Relaxed structures from a DFT study of the aqueous equilibrium [TiO(C2H2O4)(H2O)4]²⁺ ⇌ [Ti(C2O4)(OH)(H2O)3]⁺ + H2O + H⁺; ligand, in any protonation state: oxalate

They can include metastable forms and fragments. Learned potentials proposed many of the starting structures.

A dissolved species (2 C, 10 H, 9 O and 1 Ti atoms, charge +2, singlet), relaxed in B3LYP-D4 in a continuum of water:
22
pbc="F F F"
Ti -0.742 1.429 -0.261
O 2.715 -2.801 0.144
C 2.085 -1.655 0.195
O 2.589 -0.562 0.037
C 0.573 -1.803 0.486
O -0.175 -0.849 0.426
O 0.22 -3.022 0.797
O -2.591 0.485 -0.5
O -0.213 0.649 -2.114
O -1.13 1.566 1.772
O -1.175 2.912 -0.708
O 1.237 1.724 0.132
H 3.667 -2.666 -0.042
H -0.742 -3.071 0.976
H -3.409 1.002 -0.399
H -2.747 -0.386 -0.095
H -0.633 0.988 -2.923
H -0.103 -0.312 -2.224
H -1.772 2.212 2.113
H -1.194 0.768 2.326
H 1.722 2.475 -0.248
H 1.818 0.916 0.11

A dissolved species (2 C, 10 H, 9 O and 1 Ti atoms, charge +2, singlet), relaxed in B3LYP-D4 in a continuum of water:
22
pbc="F F F"
Ti 0.124 -0.484 -0.008
O -1.648 0.692 0.417
C -1.636 1.357 1.456
O -2.586 2.114 1.878
C -0.362 1.252 2.306
O 0.473 0.459 1.712
O -0.209 1.833 3.358
O 0.989 -1.679 -1.588
O 2.141 -0.803 0.528
O -0.526 -1.963 0.641
O 0.842 1.162 -1.096
O -1.235 -0.536 -1.636
H -3.36 2.12 1.275
H 1.662 -1.255 -2.149
H 1.351 -2.543 -1.322
H 2.851 -0.9 -0.129
H 2.468 -0.23 1.244
H -0.965 -2.796 0.395
H 1.76 1.464 -0.983
H 0.58 1.349 -2.013
H -0.89 -0.836 -2.494
H -1.824 0.223 -1.791

A dissolved species (2 C, 10 H, 9 O and 1 Ti atoms, charge +2, singlet), relaxed in B3LYP-D4 in a continuum of water:
22
pbc="F F F"
Ti -1.262 0.038 1.06
O 2.599 0.826 -2.849
C 1.672 0.869 -1.927
O 0.843 1.747 -1.799
C 1.709 -0.342 -0.964
O 0.879 -0.474 -0.091
O 2.701 -1.161 -1.201
O 0.137 0.502 2.501
O -2.029 -0.663 -0.777
O -1.086 -1.985 1.454
O -2.583 0.36 1.921
O -0.991 1.794 0.105
H 2.542 1.607 -3.437
H 2.69 -1.913 -0.574
H -0.091 0.545 3.445
H 1.074 0.25 2.429
H -2.614 -1.441 -0.757
H -2.449 -0.013 -1.367
H -0.285 -2.481 1.214
H -1.46 -2.386 2.257
H -0.325 1.845 -0.637
H -1.671 2.478 -0.006

A dissolved species (2 C, 10 H, 9 O and 1 Ti atoms, charge +2, singlet), relaxed in B3LYP-D4 in a continuum of water:
22
pbc="F F F"
Ti 0.185 -0.658 -0.651
O -0.614 0.979 -0.956
C -0.999 2.212 -0.772
O -0.985 3.064 -1.63
C -1.521 2.582 0.646
O -1.993 3.668 0.87
O -1.378 1.609 1.539
O -1.358 -1.043 0.648
O 1.939 -0.223 -1.605
O 1.043 -2.371 0.151
O -0.347 -1.629 -1.998
O 1.23 0.226 0.948
H 2.699 0.192 -1.161
H 0.791 -3.247 -0.19
H 1.936 -0.206 1.457
H -1.619 -0.267 1.189
H 2.271 -0.773 -2.336
H -1.711 1.893 2.414
H 0.691 0.75 1.57
H -1.331 -1.823 1.229
H 1.239 -2.469 1.099
H -0.167 -2.465 -2.463

A dissolved species (2 C, 8 H, 8 O and 1 Ti atoms, charge +2, singlet), relaxed in B3LYP-D4 in a continuum of water:
19
pbc="F F F"
Ti -0.19 0.157 0.602
O 0.588 -1.374 -0.599
C -0.035 -1.594 -1.647
O 0.259 -2.476 -2.529
C -1.281 -0.713 -1.895
O -1.416 0.105 -0.886
O -1.982 -0.805 -2.871
O -0.981 1.839 1.391
O -0.976 -0.803 1.8
O 1.579 0.035 1.606
O 0.959 1.52 -0.496
H 2.448 0.155 1.181
H 1.583 2.144 -0.086
H -1.186 -1.069 2.712
H 0.571 1.961 -1.273
H 1.684 -0.618 2.321
H -0.956 2.707 0.951
H 1.062 -2.991 -2.295
H -1.731 1.822 2.012

A dissolved species (2 C, 10 H, 9 O and 1 Ti atoms, charge +2, singlet), relaxed in B3LYP-D4 in a continuum of water:
22
pbc="F F F"
Ti 0.106 -0.061 -0.07
O 0.581 1.578 -0.969
C -0.084 2.683 -0.733
O 0.12 3.765 -1.229
C -1.208 2.403 0.304
O -1.18 1.129 0.663
O -1.979 3.231 0.713
O -1.585 -1.37 -0.048
O 0.111 -0.762 1.946
O 1.147 -1.841 -0.422
O 1.933 0.442 0.734
O -0.43 -0.392 -2.03
H -1.43 -2.274 0.282
H -2.35 -1.026 0.446
H 0.104 -1.728 2.068
H -0.615 -0.411 2.492
H 1.72 -2.227 0.265
H 0.72 -2.58 -0.891
H 2.606 0.86 0.168
H 2.38 -0.142 1.373
H 0.114 -0.023 -2.749
H -0.782 -1.255 -2.313

A dissolved species (2 C, 10 H, 9 O and 1 Ti atoms, charge +2, singlet), relaxed in B3LYP-D4 in a continuum of water:
22
pbc="F F F"
Ti 0.479 0.738 1.181
O 0.123 0.145 -0.841
C -0.413 -0.276 -1.853
O 0.173 -0.402 -3.002
C -1.896 -0.71 -1.843
O -2.312 -1.12 -3.012
O -2.555 -0.654 -0.827
O 0.29 2.432 0.679
O 0.904 -1.344 1.258
O 2.497 0.835 0.638
O -1.499 0.278 1.439
O 0.709 0.86 2.927
H 0.302 2.839 -0.204
H 2.782 1.515 0.003
H -1.977 -0.102 0.654
H 1.48 -1.674 1.969
H 1.112 -0.121 -2.962
H 1.115 -1.857 0.459
H 3.001 0.026 0.444
H 0.703 0.196 3.639
H -3.254 -1.387 -2.975
H -1.763 -0.217 2.232

A dissolved species (2 C, 8 H, 8 O and 1 Ti atoms, charge +2, singlet), relaxed in B3LYP-D4 in a continuum of water:
19
pbc="F F F"
Ti 0.539 -0.259 -0.539
O -0.94 0.796 0.642
C -1.377 0.135 1.589
O -2.23 0.534 2.464
C -0.842 -1.308 1.735
O 0.017 -1.553 0.778
O -1.19 -2.062 2.61
O 1.926 0.383 0.835
O 1.514 -1.205 -1.586
O -1.091 -0.559 -1.719
O 0.839 1.581 -1.335
H -1.909 -0.036 -1.641
H -1.004 -0.861 -2.64
H 2.646 0.976 0.555
H 1.122 1.698 -2.26
H 2.29 -0.243 1.487
H 0.354 2.379 -1.056
H 1.856 -1.853 -2.226
H -2.521 1.458 2.307

A dissolved species with 12 outer waters (2 C, 34 H, 21 O and 1 Ti atoms, charge +2, singlet), relaxed in B3LYP-D4 in a continuum of water:
58
pbc="F F F"
Ti 0.205 1.328 -1.284
O 3.007 -2.327 1.785
C 2.563 -1.3 1.13
O 3.188 -0.285 0.862
C 1.099 -1.425 0.663
O 0.596 -0.508 0.04
O 0.49 -2.528 0.972
O -1.556 0.255 -1.672
O 1.094 0.174 -2.738
O -0.71 1.923 0.488
O -0.137 2.678 -2.126
O 2.074 1.757 -0.596
H 3.986 -2.21 2.084
H -0.475 -2.468 0.636
H -2.406 0.798 -1.602
H -1.687 -0.561 -1.135
H 0.48 -0.031 -3.497
H 1.509 -0.703 -2.468
H -1.373 2.659 0.371
H -1.165 1.204 1.025
H 2.316 2.633 -0.157
H 2.484 1.033 -0.058
O 1.057 2.562 2.592
H 0.603 3.107 3.253
H 0.403 2.436 1.868
O -0.924 -0.288 -4.426
H -1.038 -1.188 -4.768
H -1.463 -0.251 -3.611
O 5.429 -2.116 2.605
H 6.036 -2.679 2.096
H 5.776 -1.215 2.5
O -1.889 -1.974 0.087
H -2.671 -2.583 0.109
H -2.021 -1.3 0.799
O -1.762 -0.002 1.961
H -2.476 0.261 2.562
H -0.958 -0.148 2.53
O 0.63 -0.155 3.216
H 0.89 0.79 3.126
H 0.693 -0.351 4.163
O 2.688 3.88 0.795
H 2.269 4.707 0.511
H 2.156 3.569 1.565
O 2.031 -2.193 -2.069
H 2.59 -2.598 -2.75
H 1.159 -2.658 -2.134
O -0.515 -3.193 -2.235
H -1.005 -2.73 -1.532
H -0.879 -2.836 -3.061
O -2.566 3.79 0.056
H -3.042 4.137 0.828
H -2.277 4.571 -0.443
O -3.678 1.767 -1.509
H -3.398 2.519 -0.939
H -4.427 1.359 -1.049
O -3.968 -3.719 0.044
H -4.271 -4.008 0.92
H -4.764 -3.364 -0.383

A dissolved species with 12 outer waters (2 C, 34 H, 21 O and 1 Ti atoms, charge +2, singlet), relaxed in B3LYP-D4 in a continuum of water:
58
pbc="F F F"
Ti -0.198 1.253 0.314
O 2.295 -3.043 -1.876
C 2.02 -1.99 -1.186
O 2.593 -0.906 -1.248
C 0.847 -2.163 -0.195
O 0.331 -1.191 0.33
O 0.503 -3.397 0.018
O -2.134 0.564 0.41
O -0.323 0.937 -1.716
O -0.092 0.918 2.328
O -0.463 2.861 0.335
O 1.832 1.237 0.151
H 3.08 -2.923 -2.569
H -0.283 -3.44 0.678
H -2.842 1.192 0.092
H -2.368 -0.358 0.1
H -1.021 1.52 -2.145
H -0.51 -0.002 -2.023
H -0.666 1.522 2.893
H -0.182 -0.01 2.692
H 2.296 2.061 -0.189
H 2.189 0.446 -0.331
O -2.63 3.979 1.545
H -2.674 4.946 1.594
H -1.787 3.767 1.078
O 2.22 -2.466 2.932
H 2.326 -3.411 3.127
H 2.894 -2.028 3.475
O -3.821 2.457 -0.399
H -4.783 2.342 -0.373
H -3.596 3.122 0.296
O -2.268 2.428 -2.703
H -2.871 2.538 -1.931
H -1.999 3.327 -2.948
O -0.298 -1.556 3.322
H -0.521 -1.558 4.266
H 0.632 -1.903 3.262
O 4.179 -2.84 -3.537
H 3.862 -2.984 -4.443
H 4.471 -1.891 -3.498
O 3.051 3.408 -0.706
H 2.554 4.201 -0.449
H 3.079 3.44 -1.676
O -0.896 -1.536 -2.452
H -1.308 -1.604 -3.327
H -1.603 -1.771 -1.806
O -1.624 2.556 3.713
H -2.085 3.107 3.037
H -2.329 2.087 4.185
O -1.489 -3.316 1.645
H -1.796 -4.125 2.082
H -1.161 -2.704 2.358
O -2.695 -1.907 -0.387
H -2.387 -2.488 0.348
H -3.634 -2.109 -0.52
O 4.643 -0.225 -3.049
H 3.97 -0.341 -2.346
H 5.47 -0.03 -2.581

A dissolved species (2 C, 9 H, 9 O and 1 Ti atoms, charge +1, singlet), relaxed in B3LYP-D4 in a continuum of water:
21
pbc="F F F"
Ti 1.199 -0.486 0.061
O -1.064 1.186 -2.878
C -0.63 1.31 -1.74
O 0.385 0.714 -1.24
C -1.368 2.311 -0.8
O -2.37 2.938 -1.373
O -1.065 2.505 0.361
O 2.787 -0.302 -0.218
O 0.842 1.016 1.486
O 1.426 -1.748 1.719
O -1.144 -1.105 0.465
O 0.932 -2.163 -1.154
H -2.449 2.634 -2.304
H -1.68 -0.338 0.722
H 0.122 1.632 1.184
H 0.651 0.757 2.402
H 2.266 -1.75 2.208
H 0.711 -1.865 2.369
H -1.327 -1.778 1.14
H 0.112 -2.684 -1.097
H 1.664 -2.782 -1.312

A dissolved species (2 C, 7 H, 8 O and 1 Ti atoms, charge +1, singlet), relaxed in B3LYP-D4 in a continuum of water:
18
pbc="F F F"
Ti 0.071 0.121 0.424
O 0.449 1.172 -1.157
C -0.535 1.571 -1.922
O -0.435 2.213 -2.945
C -1.904 1.107 -1.336
O -1.722 0.44 -0.226
O -2.967 1.353 -1.864
O 0.187 1.26 1.753
O 2.108 -0.243 0.674
O -0.62 -1.338 1.722
O 0.26 -1.617 -0.755
H 0.636 1.367 2.609
H 2.643 -0.683 -0.009
H 2.673 0.417 1.111
H -0.977 -1.082 2.59
H -1.105 -2.129 1.426
H 0.548 -1.508 -1.678
H 0.69 -2.421 -0.417

A dissolved species (2 C, 9 H, 9 O and 1 Ti atoms, charge +1, singlet), relaxed in B3LYP-D4 in a continuum of water:
21
pbc="F F F"
Ti -0.095 -0.043 0.231
O -0.287 1.909 -0.128
C 0.728 2.717 -0.057
O 0.702 3.919 -0.252
C 2.011 1.943 0.321
O 1.755 0.68 0.472
O 3.099 2.476 0.452
O -2.009 0.32 -0.692
O -1.152 -1.993 0.075
O 1.272 -1.679 0.563
O 0.391 -0.495 -1.779
O -0.659 -0.045 1.899
H 1.034 -1.2 -1.964
H -1.003 -0.685 2.544
H -1.431 -2.272 -0.813
H 2.058 -1.463 1.091
H -2.793 -0.182 -0.413
H -0.32 -0.577 -2.436
H 0.876 -2.49 0.921
H -1.928 -2.101 0.651
H -2.25 1.263 -0.685

A dissolved species (2 C, 7 H, 8 O and 1 Ti atoms, charge +1, singlet), relaxed in B3LYP-D4 in a continuum of water:
18
pbc="F F F"
Ti 0.545 -0.931 0.457
O -0.832 0.869 -0.648
C -0.193 1.911 -0.617
O -0.585 3.057 -1.105
C 1.213 1.938 0.043
O 1.564 0.783 0.503
O 1.865 2.966 0.089
O 1.5 -2.009 1.192
O -0.519 -0.273 2.128
O -1.106 -2.107 -0.037
O 1.19 -1.205 -1.507
H -1.291 0.306 2.007
H -1.473 2.983 -1.511
H 0.706 -0.775 -2.234
H -0.735 -0.896 2.843
H -1.363 -2.843 0.546
H 1.441 -2.093 -1.812
H -1.926 -1.68 -0.338

A dissolved species with 12 outer waters (2 C, 31 H, 20 O and 1 Ti atoms, charge +1, singlet), relaxed in B3LYP-D4 in a continuum of water:
54
pbc="F F F"
Ti -1.674 -0.35 1.055
O -2.505 0.786 -0.368
C -3.768 0.645 -0.64
O -4.393 1.245 -1.496
C -4.431 -0.417 0.289
O -3.574 -0.915 1.128
O -5.612 -0.707 0.204
O -1.582 0.779 2.384
O 0.144 0.222 0.47
O -1.111 -1.887 2.235
O -1.375 -1.803 -0.457
H -0.818 1.12 2.976
H 0.649 -0.126 -0.33
H 0.693 0.955 0.887
H -0.52 -1.704 3.018
H -0.945 -2.829 1.915
H -1.639 -1.577 -1.403
H -0.533 -2.298 -0.516
O 0.541 -1.31 4.263
H 1.377 -1.8 4.203
H 0.186 -1.526 5.141
O 3.525 0.966 -0.453
H 4.391 0.542 -0.363
H 2.931 0.296 -0.866
O -0.994 2.562 -1.956
H -0.339 3.045 -1.401
H -1.523 2.017 -1.336
O 3.196 3.286 -1.905
H 3.021 3.051 -2.829
H 3.39 2.43 -1.453
O 0.008 0.562 -3.421
H -0.312 1.373 -2.933
H 0.274 0.856 -4.305
O -2.018 -1.208 -2.932
H -1.955 -1.974 -3.521
H -1.304 -0.589 -3.227
O -0.647 -4.313 1.368
H -0.036 -4.157 0.616
H -0.145 -4.851 2
O 0.964 3.9 -0.495
H 1.77 3.785 -1.065
H 0.865 4.854 -0.359
O 0.468 1.457 3.773
H 0.69 0.532 4.019
H 1.07 1.688 3.031
O 1.752 2.071 1.385
H 2.527 1.71 0.898
H 1.458 2.843 0.841
O 1.558 -0.621 -1.551
H 1.075 -0.265 -2.339
H 1.418 -1.588 -1.531
O 0.974 -3.35 -0.783
H 0.997 -3.988 -1.515
H 1.838 -3.429 -0.348

A dissolved species with 12 outer waters (2 C, 31 H, 20 O and 1 Ti atoms, charge +1, singlet), relaxed in B3LYP-D4 in a continuum of water:
54
pbc="F F F"
Ti -0.902 0.277 -1.13
O -0.087 1.102 -2.731
C -0.726 1.058 -3.854
O -0.307 1.444 -4.934
C -2.142 0.427 -3.675
O -2.33 0.061 -2.434
O -2.934 0.31 -4.587
O -1.483 1.738 -0.277
O 0.927 0.624 -0.189
O -1.591 -0.995 0.246
O 0.093 -1.433 -1.772
H -0.947 2.244 0.39
H 1.294 -0.116 0.38
H 0.831 1.399 0.438
H -1.853 -0.63 1.167
H -1.094 -1.856 0.389
H 0.882 -1.366 -2.398
H 0.261 -2.151 -1.111
O 0.372 2.656 1.427
H 1.167 3.219 1.248
H 0.499 2.153 2.261
O -2.201 -0.035 2.55
H -2.71 -0.675 3.107
H -2.823 0.698 2.311
O 0.118 -2.957 0.415
H 0.774 -2.512 0.997
H 0.061 -3.912 0.668
O -3.59 -1.821 4.074
H -3.152 -2.027 4.915
H -3.686 -2.68 3.633
O -0.122 -5.602 1.022
H -0.127 -5.801 1.972
H 0.6 -6.143 0.664
O 2.085 -1.309 -3.464
H 2.3 -0.391 -3.774
H 2.913 -1.657 -3.098
O -3.764 1.889 1.409
H -3.107 1.941 0.684
H -3.786 2.781 1.79
O 0.349 0.61 3.298
H 0.452 0.624 4.262
H -0.601 0.388 3.129
O 1.705 -1.109 1.66
H 1.293 -0.559 2.375
H 2.649 -1.17 1.874
O 2.917 2.091 -1.587
H 2.274 1.47 -1.183
H 3.787 1.706 -1.395
O 2.59 1.261 -4.289
H 2.677 1.667 -3.398
H 1.691 1.5 -4.586
O 2.488 4.036 0.437
H 3.299 4.126 0.96
H 2.718 3.41 -0.288

A dissolved species with 12 outer waters (2 C, 33 H, 21 O and 1 Ti atoms, charge +1, singlet), relaxed in B3LYP-D4 in a continuum of water:
57
pbc="F F F"
Ti 0.848 0.816 -0.659
O -1.74 1.18 -3.789
C -1.28 1.739 -2.793
O -0.7 1.183 -1.812
C -1.433 3.284 -2.7
O -2.101 3.821 -3.698
O -0.975 3.949 -1.793
O 2.078 1.145 -1.691
O 0.537 2.73 0.142
O 1.926 0.546 1.075
O -1.046 0.056 0.832
O 0.801 -1.182 -1.002
H -2.368 3.114 -4.324
H -1.692 0.719 1.166
H 0.023 3.265 -0.51
H 0.071 2.856 1.018
H 2.287 -0.359 1.284
H 1.527 0.865 1.944
H -0.744 -0.455 1.609
H 0.343 -1.844 -0.407
H 1.633 -1.642 -1.368
O -3.03 1.886 1.48
H -3.417 1.826 0.566
H -3.712 1.555 2.084
O -1.231 -1.594 -3.142
H -0.461 -1.467 -2.555
H -1.39 -0.702 -3.514
O 0.074 -1.6 2.862
H 1.046 -1.727 2.747
H -0.171 -2.064 3.677
O 4.506 -0.193 -1.287
H 3.71 0.373 -1.404
H 4.742 -0.094 -0.352
O 2.69 -1.829 2.005
H 2.709 -2.655 1.46
H 3.492 -1.839 2.55
O -0.225 -3.085 0.536
H -0.296 -2.665 1.425
H -1.114 -3.396 0.306
O 2.377 -3.999 0.391
H 2.585 -4.904 0.665
H 1.396 -3.919 0.412
O 2.934 -2.399 -1.807
H 3.621 -1.727 -1.58
H 2.946 -3.062 -1.083
O -3.86 1.481 -1.055
H -3.588 0.529 -1.105
H -4.816 1.484 -1.214
O -2.905 -1.097 -0.908
H -2.21 -0.816 -0.271
H -2.402 -1.337 -1.717
O -0.816 3.098 2.403
H -1.714 2.79 2.124
H -0.914 4.011 2.715
O 0.869 1.173 3.401
H 0.388 0.327 3.476
H 0.19 1.852 3.185

A dissolved species with 12 outer waters (2 C, 33 H, 21 O and 1 Ti atoms, charge +1, singlet), relaxed in B3LYP-D4 in a continuum of water:
57
pbc="F F F"
Ti 0.887 0.469 -0.484
O -1.071 3.423 -2.598
C -0.876 2.788 -1.569
O 0.189 2.124 -1.296
C -1.962 2.829 -0.457
O -3.206 2.843 -0.826
O -1.64 2.905 0.725
O 2.526 0.651 -0.53
O 0.478 1.349 1.318
O 0.902 -1.324 0.581
O -1.578 -0.102 -0.422
O 0.732 -0.539 -2.248
H -3.381 2.724 -1.831
H -1.696 -0.577 0.429
H -0.29 1.963 1.334
H 0.663 0.955 2.227
H 1.782 -1.504 1.006
H 0.16 -1.433 1.246
H -1.729 -0.782 -1.112
H -0.055 -1.146 -2.423
H 1.581 -0.984 -2.52
O -3.818 2.52 -3.298
H -3.012 2.649 -3.825
H -4.092 1.605 -3.475
O 3.763 0.605 3.304
H 3.82 -0.194 2.739
H 3.811 1.34 2.646
O 1.098 0.36 3.652
H 0.965 -0.6 3.637
H 2.088 0.479 3.621
O -1.789 0.269 3.993
H -2.326 1.005 3.607
H -0.893 0.632 4.107
O -1.365 -2.07 -2.387
H -1.744 -2.403 -3.236
H -0.986 -2.839 -1.899
O -1.308 -1.459 1.997
H -1.71 -2.315 2.206
H -1.507 -0.853 2.765
O 3.726 2.469 1.245
H 4.599 2.705 0.897
H 3.335 1.875 0.567
O 0.033 -3.747 -0.724
H 0.452 -2.961 -0.317
H 0.758 -4.219 -1.16
O -2.447 -2.868 -4.774
H -1.781 -3.144 -5.423
H -3.045 -3.63 -4.703
O 3.246 -1.353 -2.596
H 3.44 -0.762 -1.844
H 3.44 -2.244 -2.266
O 3.479 -1.37 1.301
H 4.047 -2.116 1.054
H 3.56 -0.722 0.574
O -3.303 2.272 2.867
H -4.144 1.919 2.539
H -2.807 2.535 2.06
